Relaxed crystal structures

Zr3SiB5 (P-62m), relaxed in r2SCAN:
{"group": "P-62m", "cell": {"a": 5.673, "c": 3.626}, "sites": [["Zr", "3f", 0.6558, 0, 0], ["Si", "1b", 0, 0, 0.5], ["B", "2d", "1/3", "2/3", 0.5], ["B", "3g", 0.3567, 0, 0.5]]}

Zr13Be4B22 (P-6), relaxed in r2SCAN:
{"group": "P-6", "cell": {"a": 11.685, "c": 3.525}, "sites": [["Zr", "1a", 0, 0, 0], ["Zr", "3j", 0.0776, 0.3065, 0], ["Zr", "3j", 0.1524, 0.6156, 0], ["Zr", "3j", 0.3067, 0.2329, 0], ["Zr", "3j", 0.5394, 0.1542, 0], ["Be", "1d", "1/3", "2/3", 0.5], ["Be", "3k", 0.3596, 0.1044, 0.5], ["B", "1f", "2/3", "1/3", 0.5], ["B", "3k", 0.4107, 0.9695, 0.5], ["B", "3k", 0.492, 0.2911, 0.5], ["B", "3k", 0.1739, 0.0501, 0.5], ["B", "3k", 0.2008, 0.4805, 0.5], ["B", "3k", 0.2532, 0.356, 0.5], ["B", "3k", 0.1261, 0.1763, 0.5], ["B", "3k", 0.4356, 0.4124, 0.5]]}

Zr3BeB5 (Cmcm), relaxed in r2SCAN:
{"group": "Cmcm", "cell": {"a": 9.736, "b": 5.621, "c": 7.051}, "sites": [["Zr", "4a", 0, 0, 0], ["Zr", "8e", 0.3315, 0, 0], ["Be", "4c", 0, 0.3324, 0.25], ["B", "4c", 0, 0.6802, 0.25], ["B", "8g", 0.1733, 0.1602, 0.25], ["B", "8g", 0.3329, 0.3338, 0.25]]}

Zr3BeB5 (P-62m), relaxed in r2SCAN:
{"group": "P-62m", "cell": {"a": 5.624, "c": 7.044}, "sites": [["Zr", "6i", 0.6686, 0, 0.2494], ["B", "1a", 0, 0, 0], ["B", "2c", "1/3", "2/3", 0], ["B", "3f", 0.3321, 0, 0], ["B", "1b", 0, 0, 0.5], ["Be", "2d", "1/3", "2/3", 0.5], ["B", "3g", 0.319, 0, 0.5]]}
